Relaxed structures from a DFT study of Mo(C2H5)F3 adsorbed on Mo(110)

They can include metastable forms and reference structures, such as a clean host or a free molecule. Learned potentials proposed many of the starting structures, and made any amorphous part.

A slab (C2F3H5Mo65), relaxed in rev-vdW-DF2 with the first 32 atoms held:
75
Lattice="10.9074 0 0 -3.6358 10.2836 0 0 0 25" pbc="T T F"
Mo 0 0 6
Mo 2.727 0 6
Mo 5.454 0 6
Mo 8.181 0 6
Mo -0.909 2.571 6
Mo 1.818 2.571 6
Mo 4.545 2.571 6
Mo 7.272 2.571 6
Mo -1.818 5.142 6
Mo 0.909 5.142 6
Mo 3.636 5.142 6
Mo 6.363 5.142 6
Mo -2.727 7.713 6
Mo 0 7.713 6
Mo 2.727 7.713 6
Mo 5.454 7.713 6
Mo 0.909 1.285 8.226
Mo 3.636 1.285 8.226
Mo 6.363 1.285 8.226
Mo 9.089 1.285 8.226
Mo 0 3.856 8.226
Mo 2.727 3.856 8.226
Mo 5.454 3.856 8.226
Mo 8.181 3.856 8.226
Mo -0.909 6.427 8.226
Mo 1.818 6.427 8.226
Mo 4.545 6.427 8.226
Mo 7.272 6.427 8.226
Mo -1.818 8.998 8.226
Mo 0.909 8.998 8.226
Mo 3.636 8.998 8.226
Mo 6.363 8.998 8.226
Mo 4.571 2.607 10.417
Mo 5.448 0.007 10.463
Mo 8.182 0.001 10.459
Mo -0.89 2.555 10.475
Mo 1.827 2.568 10.463
Mo 7.277 2.566 10.462
Mo -1.815 5.134 10.46
Mo 0.907 5.147 10.457
Mo 3.625 5.149 10.466
Mo 6.37 5.151 10.47
Mo -0.015 7.726 10.478
Mo 2.704 7.728 10.473
Mo 5.445 7.716 10.463
Mo 8.172 7.698 10.453
Mo -3.617 10.27 10.474
Mo -0.91 10.276 10.469
Mo 3.641 1.311 12.582
Mo 6.374 1.295 12.597
Mo 9.09 1.273 12.588
Mo 5.449 3.847 12.582
Mo 0.001 3.866 12.582
Mo 2.732 3.873 12.589
Mo 8.179 3.851 12.601
Mo -0.903 6.378 12.589
Mo 1.798 6.439 12.599
Mo 4.541 6.426 12.599
Mo 7.251 6.399 12.585
Mo 3.62 9.013 12.591
Mo 6.325 8.983 12.582
Mo -1.871 8.93 12.661
Mo 0.943 1.261 12.779
Mo 0.933 8.98 12.766
H 0.077 1.575 14.494
Mo 2.847 0.282 14.718
F -1.854 8.837 14.775
F 0.762 9.132 14.872
C 0.979 1.292 15.208
H 1.657 3.349 15.534
F 3.872 1.498 15.738
H 0.48 0.485 15.782
C 1.139 2.544 16.079
H 0.157 2.931 16.403
H 1.731 2.322 16.979

A slab (C2F3H5Mo65), relaxed in rev-vdW-DF2 with the first 32 atoms held:
75
Lattice="10.9074 0 0 -3.6358 10.2836 0 0 0 25" pbc="T T F"
Mo 0 0 6
Mo 2.727 0 6
Mo 5.454 0 6
Mo 8.181 0 6
Mo -0.909 2.571 6
Mo 1.818 2.571 6
Mo 4.545 2.571 6
Mo 7.272 2.571 6
Mo -1.818 5.142 6
Mo 0.909 5.142 6
Mo 3.636 5.142 6
Mo 6.363 5.142 6
Mo -2.727 7.713 6
Mo 0 7.713 6
Mo 2.727 7.713 6
Mo 5.454 7.713 6
Mo 0.909 1.285 8.226
Mo 3.636 1.285 8.226
Mo 6.363 1.285 8.226
Mo 9.089 1.285 8.226
Mo 0 3.856 8.226
Mo 2.727 3.856 8.226
Mo 5.454 3.856 8.226
Mo 8.181 3.856 8.226
Mo -0.909 6.427 8.226
Mo 1.818 6.427 8.226
Mo 4.545 6.427 8.226
Mo 7.272 6.427 8.226
Mo -1.818 8.998 8.226
Mo 0.909 8.998 8.226
Mo 3.636 8.998 8.226
Mo 6.363 8.998 8.226
Mo 0.931 5.174 10.438
Mo 4.521 10.252 10.437
Mo 2.701 0.018 10.471
Mo 5.44 0.005 10.46
Mo 10.882 0.015 10.477
Mo -0.909 2.571 10.461
Mo 1.795 2.59 10.477
Mo 4.547 2.57 10.454
Mo 7.292 2.554 10.479
Mo -1.794 5.129 10.479
Mo 3.652 5.134 10.461
Mo 6.387 5.125 10.467
Mo -2.725 7.711 10.454
Mo -0.008 7.724 10.459
Mo 2.727 7.712 10.474
Mo 5.467 7.7 10.46
Mo 3.63 1.297 12.584
Mo 6.305 1.275 12.587
Mo 5.47 3.845 12.595
Mo 2.782 3.873 12.58
Mo 4.561 6.416 12.601
Mo 7.288 6.418 12.594
Mo -0.915 6.485 12.587
Mo 1.835 6.45 12.568
Mo 6.367 8.941 12.582
Mo -1.827 8.997 12.582
Mo 0.897 9.006 12.601
Mo 3.619 8.974 12.565
Mo 9.032 1.184 12.669
Mo 0.075 3.945 12.675
Mo 8.178 3.863 12.724
Mo 0.865 1.317 12.772
H 1.665 0.877 14.524
Mo -0.903 2.552 14.619
F 8.713 1.022 14.833
F 0.156 4.253 14.841
F 8.319 3.76 14.867
C 0.815 1.35 15.184
H 7.126 9.707 15.577
H 1.408 2.108 15.733
C 0.385 0.217 16.125
H -2.382 10.048 16.63
H 10.613 0.584 16.912

A slab (C2F3H5Mo65), relaxed in rev-vdW-DF2 with the first 32 atoms held:
75
Lattice="10.9074 0 0 -3.6358 10.2836 0 0 0 25" pbc="T T F"
Mo 0 0 6
Mo 2.727 0 6
Mo 5.454 0 6
Mo 8.181 0 6
Mo -0.909 2.571 6
Mo 1.818 2.571 6
Mo 4.545 2.571 6
Mo 7.272 2.571 6
Mo -1.818 5.142 6
Mo 0.909 5.142 6
Mo 3.636 5.142 6
Mo 6.363 5.142 6
Mo -2.727 7.713 6
Mo 0 7.713 6
Mo 2.727 7.713 6
Mo 5.454 7.713 6
Mo 0.909 1.285 8.226
Mo 3.636 1.285 8.226
Mo 6.363 1.285 8.226
Mo 9.089 1.285 8.226
Mo 0 3.856 8.226
Mo 2.727 3.856 8.226
Mo 5.454 3.856 8.226
Mo 8.181 3.856 8.226
Mo -0.909 6.427 8.226
Mo 1.818 6.427 8.226
Mo 4.545 6.427 8.226
Mo 7.272 6.427 8.226
Mo -1.818 8.998 8.226
Mo 0.909 8.998 8.226
Mo 3.636 8.998 8.226
Mo 6.363 8.998 8.226
Mo 7.293 2.604 10.431
Mo -0.022 7.681 10.44
Mo 0 0.001 10.455
Mo 8.161 0.014 10.482
Mo -0.891 2.561 10.457
Mo 1.842 2.555 10.467
Mo 4.569 2.556 10.485
Mo -1.817 5.142 10.475
Mo 0.92 5.13 10.458
Mo 3.636 5.142 10.457
Mo 6.347 5.155 10.458
Mo 2.706 7.727 10.481
Mo 5.429 7.729 10.468
Mo 8.165 7.719 10.461
Mo -0.888 10.27 10.481
Mo 1.818 10.28 10.454
Mo 8.2 3.887 12.541
Mo 0.925 1.273 12.597
Mo 9.16 1.286 12.582
Mo 0.016 3.838 12.6
Mo 2.724 3.856 12.593
Mo 5.434 3.913 12.6
Mo -0.928 6.398 12.56
Mo 1.824 6.365 12.594
Mo 4.526 6.442 12.598
Mo 7.251 6.44 12.599
Mo -1.88 8.985 12.589
Mo 6.349 8.999 12.599
Mo 3.631 1.275 12.718
Mo 6.418 1.365 12.693
Mo 0.838 8.899 12.657
Mo 3.634 8.985 12.724
H 7.453 2.192 14.337
Mo 5.422 0.047 14.605
F 0.636 8.605 14.788
F 3.761 1.141 14.909
F 3.389 9.115 14.889
C 6.698 1.743 15.09
H 5.336 3.464 15.108
H 7.395 1.212 15.771
C 6.019 2.917 15.795
H 6.749 3.645 16.184
H 5.388 2.582 16.633

A slab (C2F3H5Mo65), relaxed in rev-vdW-DF2 with the first 32 atoms held:
75
Lattice="10.9074 0 0 -3.6358 10.2836 0 0 0 25" pbc="T T F"
Mo 0 0 6
Mo 2.727 0 6
Mo 5.454 0 6
Mo 8.181 0 6
Mo -0.909 2.571 6
Mo 1.818 2.571 6
Mo 4.545 2.571 6
Mo 7.272 2.571 6
Mo -1.818 5.142 6
Mo 0.909 5.142 6
Mo 3.636 5.142 6
Mo 6.363 5.142 6
Mo -2.727 7.713 6
Mo 0 7.713 6
Mo 2.727 7.713 6
Mo 5.454 7.713 6
Mo 0.909 1.285 8.226
Mo 3.636 1.285 8.226
Mo 6.363 1.285 8.226
Mo 9.089 1.285 8.226
Mo 0 3.856 8.226
Mo 2.727 3.856 8.226
Mo 5.454 3.856 8.226
Mo 8.181 3.856 8.226
Mo -0.909 6.427 8.226
Mo 1.818 6.427 8.226
Mo 4.545 6.427 8.226
Mo 7.272 6.427 8.226
Mo -1.818 8.998 8.226
Mo 0.909 8.998 8.226
Mo 3.636 8.998 8.226
Mo 6.363 8.998 8.226
Mo 5.489 0.028 10.428
Mo -0.012 7.7 10.442
Mo -0.902 2.561 10.461
Mo 1.817 2.567 10.451
Mo 4.535 2.581 10.453
Mo 7.274 2.582 10.472
Mo 9.065 5.112 10.451
Mo 0.886 5.15 10.476
Mo 3.616 5.152 10.459
Mo 6.35 5.15 10.462
Mo -2.705 7.7 10.483
Mo 2.708 7.729 10.485
Mo 5.447 7.72 10.466
Mo -3.617 10.264 10.469
Mo -0.884 10.266 10.478
Mo 4.563 10.281 10.46
Mo 0.916 1.282 12.591
Mo 3.613 1.343 12.587
Mo 6.361 1.314 12.556
Mo 9.111 1.266 12.594
Mo -0.009 3.809 12.587
Mo 2.719 3.842 12.591
Mo 8.171 3.838 12.571
Mo 5.428 3.886 12.595
Mo 4.528 6.42 12.596
Mo 7.229 6.424 12.591
Mo 6.37 8.993 12.605
Mo -0.963 6.352 12.687
Mo 1.813 6.372 12.688
Mo -1.796 9.012 12.726
Mo 3.653 8.966 12.656
Mo 0.988 9.089 12.667
Mo 0.162 7.809 14.588
H 3.213 8.943 14.656
C 2.114 9.304 14.693
H 6.214 1.207 14.78
F -1.236 6.323 14.816
F 1.67 6.458 14.861
F -1.508 8.952 14.882
C 5.736 0.391 15.38
H 1.879 8.566 15.519
H 4.71 0.727 15.592
H 6.31 0.388 16.324

A slab (C2F3H5Mo65), relaxed in rev-vdW-DF2 with the first 32 atoms held:
75
Lattice="10.9074 0 0 -3.6358 10.2836 0 0 0 25" pbc="T T F"
Mo 0 0 6
Mo 2.727 0 6
Mo 5.454 0 6
Mo 8.181 0 6
Mo -0.909 2.571 6
Mo 1.818 2.571 6
Mo 4.545 2.571 6
Mo 7.272 2.571 6
Mo -1.818 5.142 6
Mo 0.909 5.142 6
Mo 3.636 5.142 6
Mo 6.363 5.142 6
Mo -2.727 7.713 6
Mo 0 7.713 6
Mo 2.727 7.713 6
Mo 5.454 7.713 6
Mo 0.909 1.285 8.226
Mo 3.636 1.285 8.226
Mo 6.363 1.285 8.226
Mo 9.089 1.285 8.226
Mo 0 3.856 8.226
Mo 2.727 3.856 8.226
Mo 5.454 3.856 8.226
Mo 8.181 3.856 8.226
Mo -0.909 6.427 8.226
Mo 1.818 6.427 8.226
Mo 4.545 6.427 8.226
Mo 7.272 6.427 8.226
Mo -1.818 8.998 8.226
Mo 0.909 8.998 8.226
Mo 3.636 8.998 8.226
Mo 6.363 8.998 8.226
Mo 5.461 0.006 10.45
Mo 7.292 2.597 10.439
Mo 0.918 5.132 10.45
Mo -0.037 7.684 10.43
Mo 8.159 0.009 10.493
Mo -0.896 2.559 10.46
Mo 1.835 2.563 10.457
Mo 4.57 2.564 10.474
Mo 3.637 5.144 10.453
Mo 9.087 5.134 10.478
Mo 6.353 5.154 10.458
Mo 2.715 7.724 10.471
Mo 5.436 7.729 10.471
Mo 8.164 7.722 10.465
Mo -3.628 10.273 10.467
Mo -0.902 10.272 10.486
Mo -0.922 6.38 12.538
Mo 0.93 1.281 12.595
Mo 9.138 1.277 12.587
Mo 0.013 3.83 12.605
Mo 2.718 3.877 12.591
Mo 5.46 3.898 12.589
Mo 8.185 3.867 12.561
Mo 1.826 6.363 12.594
Mo 4.529 6.437 12.592
Mo 7.253 6.44 12.602
Mo 0.874 8.914 12.573
Mo 6.379 8.989 12.61
Mo 6.386 1.332 12.73
Mo 3.62 1.352 12.681
Mo -1.834 9.036 12.693
Mo 3.613 8.958 12.74
H 7.397 1.998 14.373
F -0.327 8.839 14.415
Mo 1.622 10.222 14.583
F 3.675 1.146 14.861
F 3.216 8.952 14.891
C 6.722 1.425 15.126
H 5.417 3.149 15.479
H 7.468 0.809 15.661
C 6.103 2.488 16.036
H 6.884 3.116 16.497
H 5.521 2.032 16.855
